Relaxed crystal structures

Zn24V15O60(AsO4) (Cm), relaxed in r2SCAN:
{"group": "Cm", "cell": {"a": 16.476, "b": 12.107, "c": 14.171, "beta": 125.52}, "sites": [["Zn", "2a", 0, 0, 0], ["Zn", "2a", 0.0005, 0, 0.4999], ["Zn", "2a", 0.4983, 0, 0.497], ["Zn", "2a", 0.4995, 0, 0.9996], ["Zn", "4b", 0.0576, 0.1243, 0.3634], ["Zn", "4b", 0.0576, 0.375, 0.3639], ["Zn", "4b", 0.1935, 0.1252, 0.1381], ["Zn", "4b", 0.1927, 0.3751, 0.1356], ["Zn", "4b", 0.2504, 0.2489, 0.4993], ["Zn", "4b", 0.25, 0.2498, 0.0004], ["Zn", "4b", 0.3066, 0.1253, 0.8638], ["Zn", "4b", 0.3067, 0.3752, 0.8636], ["Zn", "4b", 0.4434, 0.1263, 0.6367], ["Zn", "4b", 0.4432, 0.3755, 0.6362], ["V", "2a", 0.129, 0, 0.8788], ["V", "2a", 0.2516, 0, 0.623], ["V", "2a", 0.3711, 0, 0.1227], ["V", "2a", 0.628, 0, 0.8766], ["V", "2a", 0.7494, 0, 0.3776], ["V", "2a", 0.7511, 0, 0.6219], ["V", "2a", 0.8706, 0, 0.1216], ["V", "4b", 0.0009, 0.2501, 0.1221], ["V", "4b", 0.1209, 0.2508, 0.6217], ["V", "4b", 0.3793, 0.2504, 0.3777], ["V", "4b", 0.499, 0.2502, 0.8779], ["As", "2a", 0.2473, 0, 0.3771], ["O", "2a", 0.0116, 0, 0.7511], ["O", "2a", 0.1234, 0, 0.0015], ["O", "2a", 0.1238, 0, 0.5009], ["O", "2a", 0.2425, 0, 0.2544], ["O", "2a", 0.2612, 0, 0.7504], ["O", "2a", 0.3722, 0, 0.4947], ["O", "2a", 0.3774, 0, 0.0008], ["O", "2a", 0.4889, 0, 0.2499], ["O", "2a", 0.5104, 0, 0.7481], ["O", "2a", 0.6216, 0, 0.9984], ["O", "2a", 0.623, 0, 0.4999], ["O", "2a", 0.7391, 0, 0.2498], ["O", "2a", 0.7608, 0, 0.7493], ["O", "2a", 0.8772, 0, 0.9999], ["O", "2a", 0.8777, 0, 0.4996], ["O", "2a", 0.9883, 0, 0.2488], ["O", "4b", 0.0113, 0.2501, 0.2499], ["O", "4b", 0.0585, 0.1359, 0.1182], ["O", "4b", 0.0583, 0.3643, 0.118], ["O", "4b", 0.0585, 0.3651, 0.6166], ["O", "4b", 0.0599, 0.1363, 0.6181], ["O", "4b", 0.127, 0.2501, 0.9996], ["O", "4b", 0.1281, 0.25, 0.5005], ["O", "4b", 0.1903, 0.1141, 0.8822], ["O", "4b", 0.1897, 0.3859, 0.8812], ["O", "4b", 0.1911, 0.1155, 0.3798], ["O", "4b", 0.1919, 0.3858, 0.3816], ["O", "4b", 0.2383, 0.2505, 0.7495], ["O", "4b", 0.2616, 0.2508, 0.2504], ["O", "4b", 0.3092, 0.114, 0.6186], ["O", "4b", 0.3092, 0.3857, 0.1177], ["O", "4b", 0.3087, 0.3858, 0.618], ["O", "4b", 0.3096, 0.1142, 0.1188], ["O", "4b", 0.3726, 0.25, 0.0004], ["O", "4b", 0.3731, 0.2502, 0.4996], ["O", "4b", 0.4404, 0.136, 0.3813], ["O", "4b", 0.4411, 0.136, 0.8815], ["O", "4b", 0.4409, 0.3645, 0.3817], ["O", "4b", 0.4414, 0.3645, 0.8818], ["O", "4b", 0.4894, 0.2507, 0.7506]]}

BiZn24V15O64 (Cm), relaxed in r2SCAN:
{"group": "Cm", "cell": {"a": 16.541, "b": 12.138, "c": 14.227, "beta": 125.48}, "sites": [["Bi", "2a", 0, 0, 0], ["Zn", "2a", 0.1323, 0, 0.377], ["Zn", "2a", 0.1327, 0, 0.8702], ["Zn", "2a", 0.633, 0, 0.3771], ["Zn", "2a", 0.6325, 0, 0.8765], ["Zn", "4b", 0.0763, 0.1252, 0.5143], ["Zn", "4b", 0.0757, 0.3751, 0.5132], ["Zn", "4b", 0.1893, 0.3751, 0.2403], ["Zn", "4b", 0.194, 0.1276, 0.2481], ["Zn", "4b", 0.3229, 0.3714, 0.0173], ["Zn", "4b", 0.3254, 0.1245, 0.0148], ["Zn", "4b", 0.3805, 0.2469, 0.8764], ["Zn", "4b", 0.3842, 0.2504, 0.3791], ["Zn", "4b", 0.4377, 0.3747, 0.7367], ["Zn", "4b", 0.4411, 0.125, 0.7428], ["V", "2a", 0.2622, 0, 0.755], ["V", "2a", 0.3827, 0, 0.2567], ["V", "2a", 0.3857, 0, 0.5025], ["V", "2a", 0.5035, 0, 0.0001], ["V", "2a", 0.7604, 0, 0.7545], ["V", "2a", 0.8825, 0, 0.2563], ["V", "2a", 0.8826, 0, 0.4966], ["V", "4b", 0.0116, 0.2507, 0.2565], ["V", "4b", 0.1304, 0.2498, 0.7537], ["V", "4b", 0.1337, 0.2504, 0.9998], ["V", "4b", 0.254, 0.2497, 0.5], ["O", "2a", 0.0083, 0, 0.8611], ["O", "2a", 0.0102, 0, 0.3776], ["O", "2a", 0.1384, 0, 0.1423], ["O", "2a", 0.1452, 0, 0.6277], ["O", "2a", 0.2554, 0, 0.876], ["O", "2a", 0.2579, 0, 0.3831], ["O", "2a", 0.37, 0, 0.1276], ["O", "2a", 0.3957, 0, 0.6298], ["O", "2a", 0.5109, 0, 0.3772], ["O", "2a", 0.5105, 0, 0.879], ["O", "2a", 0.6209, 0, 0.1275], ["O", "2a", 0.644, 0, 0.6263], ["O", "2a", 0.7547, 0, 0.3758], ["O", "2a", 0.7555, 0, 0.8759], ["O", "2a", 0.872, 0, 0.1286], ["O", "2a", 0.8899, 0, 0.6216], ["O", "4b", 0.0065, 0.2496, 0.8797], ["O", "4b", 0.0066, 0.2502, 0.3789], ["O", "4b", 0.072, 0.1359, 0.2596], ["O", "4b", 0.0718, 0.1357, 0.7548], ["O", "4b", 0.0739, 0.3636, 0.2603], ["O", "4b", 0.0743, 0.3643, 0.76], ["O", "4b", 0.1221, 0.2506, 0.6273], ["O", "4b", 0.145, 0.2492, 0.1279], ["O", "4b", 0.189, 0.1359, 0.9937], ["O", "4b", 0.1911, 0.3651, 0.9957], ["O", "4b", 0.1923, 0.1363, 0.4956], ["O", "4b", 0.1932, 0.3638, 0.496], ["O", "4b", 0.2562, 0.2456, 0.8751], ["O", "4b", 0.261, 0.2499, 0.3786], ["O", "4b", 0.3238, 0.1141, 0.7596], ["O", "4b", 0.3248, 0.3862, 0.26], ["O", "4b", 0.3253, 0.3872, 0.7631], ["O", "4b", 0.3276, 0.1144, 0.2636], ["O", "4b", 0.371, 0.249, 0.6279], ["O", "4b", 0.3927, 0.2463, 0.1325], ["O", "4b", 0.4358, 0.3623, 0.0027], ["O", "4b", 0.4414, 0.1127, 0.9962], ["O", "4b", 0.4412, 0.3859, 0.495], ["O", "4b", 0.4424, 0.1141, 0.4975]]}

Zn24PaV15O64 (Cm), relaxed in r2SCAN:
{"group": "Cm", "cell": {"a": 16.542, "b": 12.172, "c": 14.229, "beta": 125.35}, "sites": [["Zn", "2a", 0, 0, 0], ["Zn", "2a", 0.0016, 0, 0.4993], ["Zn", "2a", 0.4881, 0, 0.9857], ["Zn", "2a", 0.5, 0, 0.4988], ["Zn", "4b", 0.0504, 0.3757, 0.8551], ["Zn", "4b", 0.0575, 0.1249, 0.8649], ["Zn", "4b", 0.1933, 0.3755, 0.6336], ["Zn", "4b", 0.1947, 0.1262, 0.6372], ["Zn", "4b", 0.2518, 0.2504, 0.5008], ["Zn", "4b", 0.2543, 0.2428, 0.0016], ["Zn", "4b", 0.3073, 0.1253, 0.3622], ["Zn", "4b", 0.3105, 0.3748, 0.3674], ["Zn", "4b", 0.4466, 0.1237, 0.1375], ["Zn", "4b", 0.4547, 0.367, 0.1446], ["Pa", "2a", 0.756, 0, 0.108], ["V", "2a", 0.1292, 0, 0.378], ["V", "2a", 0.2485, 0, 0.8769], ["V", "2a", 0.253, 0, 0.1228], ["V", "2a", 0.3678, 0, 0.6154], ["V", "2a", 0.6314, 0, 0.3787], ["V", "2a", 0.7497, 0, 0.8758], ["V", "2a", 0.874, 0, 0.6248], ["V", "4b", 0.0019, 0.2499, 0.6219], ["V", "4b", 0.0031, 0.2527, 0.3805], ["V", "4b", 0.1223, 0.2493, 0.1226], ["V", "4b", 0.3783, 0.252, 0.8748], ["O", "2a", 0.0115, 0, 0.2505], ["O", "2a", 0.1236, 0, 0.4999], ["O", "2a", 0.1255, 0, 0.0022], ["O", "2a", 0.2378, 0, 0.7494], ["O", "2a", 0.2624, 0, 0.2497], ["O", "2a", 0.3756, 0, 0.4951], ["O", "2a", 0.3761, 0, 0.9974], ["O", "2a", 0.4856, 0, 0.7375], ["O", "2a", 0.5154, 0, 0.2498], ["O", "2a", 0.5983, 0, 0.9735], ["O", "2a", 0.623, 0, 0.499], ["O", "2a", 0.7363, 0, 0.747], ["O", "2a", 0.7694, 0, 0.2611], ["O", "2a", 0.8731, 0, 0.9984], ["O", "2a", 0.8832, 0, 0.5061], ["O", "2a", 0.9908, 0, 0.7521], ["O", "4b", 0.0007, 0.2575, 0.2584], ["O", "4b", 0.0138, 0.2492, 0.7508], ["O", "4b", 0.0583, 0.3639, 0.6177], ["O", "4b", 0.0604, 0.1343, 0.118], ["O", "4b", 0.0598, 0.1372, 0.6177], ["O", "4b", 0.0613, 0.3639, 0.1154], ["O", "4b", 0.1304, 0.2516, 0.5027], ["O", "4b", 0.1306, 0.2516, 0.0037], ["O", "4b", 0.1905, 0.1134, 0.3816], ["O", "4b", 0.1919, 0.1137, 0.8824], ["O", "4b", 0.1937, 0.3866, 0.3852], ["O", "4b", 0.1959, 0.3901, 0.8938], ["O", "4b", 0.239, 0.2509, 0.2502], ["O", "4b", 0.2599, 0.253, 0.7495], ["O", "4b", 0.3089, 0.1144, 0.616], ["O", "4b", 0.3124, 0.1118, 0.1197], ["O", "4b", 0.312, 0.3863, 0.6196], ["O", "4b", 0.3267, 0.3579, 0.1259], ["O", "4b", 0.3742, 0.2506, 0.5005], ["O", "4b", 0.3755, 0.244, 0.9965], ["O", "4b", 0.4354, 0.1382, 0.8728], ["O", "4b", 0.4421, 0.3664, 0.883], ["O", "4b", 0.4431, 0.1353, 0.3829], ["O", "4b", 0.4461, 0.3623, 0.3825]]}

Zn24NbV15O64 (Cm), relaxed in r2SCAN:
{"group": "Cm", "cell": {"a": 16.52, "b": 12.12, "c": 14.212, "beta": 125.5}, "sites": [["Zn", "2a", 0, 0, 0], ["Zn", "2a", 0.0004, 0, 0.5003], ["Zn", "2a", 0.5, 0, 0.5005], ["Zn", "2a", 0.4996, 0, 0.9944], ["Zn", "4b", 0.0569, 0.125, 0.3638], ["Zn", "4b", 0.0603, 0.3737, 0.3693], ["Zn", "4b", 0.1918, 0.127, 0.1384], ["Zn", "4b", 0.1929, 0.3752, 0.1374], ["Zn", "4b", 0.2494, 0.2515, 0.0009], ["Zn", "4b", 0.2511, 0.2497, 0.5015], ["Zn", "4b", 0.3062, 0.125, 0.8616], ["Zn", "4b", 0.3079, 0.3749, 0.8655], ["Zn", "4b", 0.4431, 0.375, 0.6361], ["Zn", "4b", 0.4436, 0.1252, 0.6371], ["Nb", "2a", 0.3703, 0, 0.1223], ["V", "2a", 0.1278, 0, 0.8773], ["V", "2a", 0.2495, 0, 0.3787], ["V", "2a", 0.2506, 0, 0.6209], ["V", "2a", 0.6295, 0, 0.8782], ["V", "2a", 0.7497, 0, 0.3791], ["V", "2a", 0.7526, 0, 0.6248], ["V", "2a", 0.8711, 0, 0.1231], ["V", "4b", 0.0014, 0.2494, 0.123], ["V", "4b", 0.1215, 0.2502, 0.623], ["V", "4b", 0.3791, 0.2505, 0.3791], ["V", "4b", 0.4986, 0.2502, 0.8774], ["O", "2a", 0.0111, 0, 0.7491], ["O", "2a", 0.1218, 0, 0.9983], ["O", "2a", 0.1226, 0, 0.4998], ["O", "2a", 0.2391, 0, 0.2511], ["O", "2a", 0.259, 0, 0.7469], ["O", "2a", 0.3774, 0, 0.5002], ["O", "2a", 0.3777, 0, 0.9923], ["O", "2a", 0.4958, 0, 0.2593], ["O", "2a", 0.5122, 0, 0.7508], ["O", "2a", 0.6228, 0, 0.9995], ["O", "2a", 0.6248, 0, 0.5049], ["O", "2a", 0.7381, 0, 0.2506], ["O", "2a", 0.7627, 0, 0.7523], ["O", "2a", 0.878, 0, 0.002], ["O", "2a", 0.8778, 0, 0.4999], ["O", "2a", 0.9885, 0, 0.2504], ["O", "4b", 0.0119, 0.2508, 0.2507], ["O", "4b", 0.0573, 0.3641, 0.1177], ["O", "4b", 0.0589, 0.135, 0.119], ["O", "4b", 0.0604, 0.136, 0.6188], ["O", "4b", 0.0598, 0.3639, 0.6188], ["O", "4b", 0.1253, 0.2521, 0.9991], ["O", "4b", 0.1283, 0.2501, 0.5015], ["O", "4b", 0.1911, 0.3858, 0.8828], ["O", "4b", 0.1919, 0.1131, 0.8845], ["O", "4b", 0.1919, 0.114, 0.3827], ["O", "4b", 0.1934, 0.3858, 0.3845], ["O", "4b", 0.2387, 0.2505, 0.7508], ["O", "4b", 0.261, 0.2519, 0.2534], ["O", "4b", 0.3056, 0.1234, 0.1208], ["O", "4b", 0.3088, 0.1142, 0.6184], ["O", "4b", 0.3094, 0.3864, 0.1192], ["O", "4b", 0.3094, 0.3858, 0.6198], ["O", "4b", 0.3734, 0.2502, 0.5012], ["O", "4b", 0.3738, 0.2496, 0.0024], ["O", "4b", 0.4401, 0.136, 0.3827], ["O", "4b", 0.4403, 0.1361, 0.8795], ["O", "4b", 0.4411, 0.364, 0.3828], ["O", "4b", 0.4416, 0.3643, 0.8827], ["O", "4b", 0.4896, 0.2506, 0.7506]]}

Zn24TaV15O64 (Cm), relaxed in r2SCAN:
{"group": "Cm", "cell": {"a": 16.519, "b": 12.121, "c": 14.213, "beta": 125.49}, "sites": [["Zn", "2a", 0, 0, 0], ["Zn", "2a", 0.0003, 0, 0.5003], ["Zn", "2a", 0.4998, 0, 0.5004], ["Zn", "2a", 0.4995, 0, 0.9942], ["Zn", "4b", 0.0568, 0.1251, 0.3638], ["Zn", "4b", 0.0603, 0.3738, 0.3693], ["Zn", "4b", 0.1919, 0.1271, 0.1386], ["Zn", "4b", 0.1928, 0.3752, 0.1374], ["Zn", "4b", 0.2494, 0.2514, 0.0012], ["Zn", "4b", 0.251, 0.2497, 0.5016], ["Zn", "4b", 0.3059, 0.1253, 0.8613], ["Zn", "4b", 0.3078, 0.3749, 0.8656], ["Zn", "4b", 0.4435, 0.1251, 0.6372], ["Zn", "4b", 0.4429, 0.3749, 0.6361], ["Ta", "2a", 0.3703, 0, 0.1223], ["V", "2a", 0.1277, 0, 0.877], ["V", "2a", 0.2494, 0, 0.3788], ["V", "2a", 0.2505, 0, 0.621], ["V", "2a", 0.6295, 0, 0.8782], ["V", "2a", 0.7497, 0, 0.3791], ["V", "2a", 0.7526, 0, 0.6249], ["V", "2a", 0.8711, 0, 0.1232], ["V", "4b", 0.0014, 0.2494, 0.123], ["V", "4b", 0.1214, 0.2503, 0.623], ["V", "4b", 0.379, 0.2505, 0.3791], ["V", "4b", 0.4984, 0.2501, 0.8774], ["O", "2a", 0.011, 0, 0.749], ["O", "2a", 0.1215, 0, 0.9979], ["O", "2a", 0.1226, 0, 0.4999], ["O", "2a", 0.239, 0, 0.2512], ["O", "2a", 0.259, 0, 0.7471], ["O", "2a", 0.3773, 0, 0.5003], ["O", "2a", 0.3778, 0, 0.9931], ["O", "2a", 0.4957, 0, 0.2596], ["O", "2a", 0.5122, 0, 0.7509], ["O", "2a", 0.6229, 0, 0.9995], ["O", "2a", 0.6248, 0, 0.505], ["O", "2a", 0.738, 0, 0.2506], ["O", "2a", 0.7627, 0, 0.7524], ["O", "2a", 0.878, 0, 0.0021], ["O", "2a", 0.8777, 0, 0.4999], ["O", "2a", 0.9885, 0, 0.2505], ["O", "4b", 0.0119, 0.2508, 0.2507], ["O", "4b", 0.0572, 0.3641, 0.1176], ["O", "4b", 0.059, 0.135, 0.119], ["O", "4b", 0.0603, 0.1361, 0.6188], ["O", "4b", 0.0597, 0.364, 0.6188], ["O", "4b", 0.1251, 0.2523, 0.999], ["O", "4b", 0.1281, 0.2501, 0.5015], ["O", "4b", 0.1911, 0.3858, 0.8829], ["O", "4b", 0.1918, 0.1131, 0.8843], ["O", "4b", 0.1918, 0.114, 0.3827], ["O", "4b", 0.1934, 0.3858, 0.3846], ["O", "4b", 0.2386, 0.2507, 0.7506], ["O", "4b", 0.2609, 0.2521, 0.2536], ["O", "4b", 0.3052, 0.1235, 0.1206], ["O", "4b", 0.3087, 0.1142, 0.6184], ["O", "4b", 0.3093, 0.3864, 0.1193], ["O", "4b", 0.3093, 0.3858, 0.6198], ["O", "4b", 0.3733, 0.2502, 0.5013], ["O", "4b", 0.3737, 0.2495, 0.0024], ["O", "4b", 0.44, 0.1361, 0.3828], ["O", "4b", 0.4401, 0.1359, 0.8796], ["O", "4b", 0.441, 0.364, 0.3829], ["O", "4b", 0.4415, 0.3642, 0.8828], ["O", "4b", 0.4894, 0.2505, 0.7506]]}

Zn24V15SbO64 (Cm), relaxed in r2SCAN:
{"group": "Cm", "cell": {"a": 16.519, "b": 12.123, "c": 14.207, "beta": 125.49}, "sites": [["Zn", "2a", 0.0005, 0, 0.0003], ["Zn", "2a", 0.0003, 0, 0.4997], ["Zn", "2a", 0.5, 0, 0], ["Zn", "2a", 0.5008, 0, 0.4966], ["Zn", "4b", 0.0571, 0.1249, 0.8638], ["Zn", "4b", 0.0599, 0.3732, 0.8684], ["Zn", "4b", 0.1918, 0.127, 0.6387], ["Zn", "4b", 0.1934, 0.3753, 0.6373], ["Zn", "4b", 0.2494, 0.2515, 0.5002], ["Zn", "4b", 0.2511, 0.2498, 0.0013], ["Zn", "4b", 0.306, 0.1258, 0.3612], ["Zn", "4b", 0.3081, 0.3752, 0.3652], ["Zn", "4b", 0.4431, 0.3748, 0.1361], ["Zn", "4b", 0.4437, 0.125, 0.137], ["V", "2a", 0.1279, 0, 0.3768], ["V", "2a", 0.2498, 0, 0.879], ["V", "2a", 0.2508, 0, 0.1213], ["V", "2a", 0.6298, 0, 0.3781], ["V", "2a", 0.7498, 0, 0.8789], ["V", "2a", 0.7523, 0, 0.1241], ["V", "2a", 0.8715, 0, 0.623], ["V", "4b", 0.0017, 0.2495, 0.6228], ["V", "4b", 0.1215, 0.2503, 0.1227], ["V", "4b", 0.3792, 0.2504, 0.879], ["V", "4b", 0.4985, 0.2494, 0.3774], ["Sb", "2a", 0.3692, 0, 0.6232], ["O", "2a", 0.0111, 0, 0.249], ["O", "2a", 0.1229, 0, 0.0002], ["O", "2a", 0.1226, 0, 0.4983], ["O", "2a", 0.2396, 0, 0.7515], ["O", "2a", 0.2598, 0, 0.2479], ["O", "2a", 0.377, 0, 0.4932], ["O", "2a", 0.3777, 0, 0.0004], ["O", "2a", 0.499, 0, 0.7585], ["O", "2a", 0.5125, 0, 0.2509], ["O", "2a", 0.6233, 0, 0.4995], ["O", "2a", 0.6245, 0, 0.0037], ["O", "2a", 0.7383, 0, 0.7504], ["O", "2a", 0.7625, 0, 0.2516], ["O", "2a", 0.8784, 0, 0.5017], ["O", "2a", 0.8779, 0, 0.9998], ["O", "2a", 0.9889, 0, 0.7506], ["O", "4b", 0.0122, 0.2503, 0.7505], ["O", "4b", 0.0577, 0.3641, 0.6176], ["O", "4b", 0.0592, 0.135, 0.6187], ["O", "4b", 0.0605, 0.1362, 0.1189], ["O", "4b", 0.0599, 0.3641, 0.1185], ["O", "4b", 0.1252, 0.2527, 0.4986], ["O", "4b", 0.1282, 0.25, 0.0012], ["O", "4b", 0.1914, 0.3858, 0.3826], ["O", "4b", 0.1919, 0.1132, 0.3839], ["O", "4b", 0.1921, 0.114, 0.8828], ["O", "4b", 0.1937, 0.3857, 0.8846], ["O", "4b", 0.2387, 0.251, 0.2503], ["O", "4b", 0.2609, 0.2523, 0.7536], ["O", "4b", 0.3058, 0.1285, 0.6225], ["O", "4b", 0.3088, 0.1141, 0.1184], ["O", "4b", 0.3094, 0.3858, 0.1195], ["O", "4b", 0.3097, 0.3866, 0.6191], ["O", "4b", 0.3736, 0.25, 0.0012], ["O", "4b", 0.3741, 0.2497, 0.502], ["O", "4b", 0.4404, 0.1352, 0.3802], ["O", "4b", 0.4401, 0.1359, 0.8823], ["O", "4b", 0.4412, 0.3639, 0.8829], ["O", "4b", 0.4419, 0.3639, 0.3827], ["O", "4b", 0.4894, 0.2501, 0.2505]]}
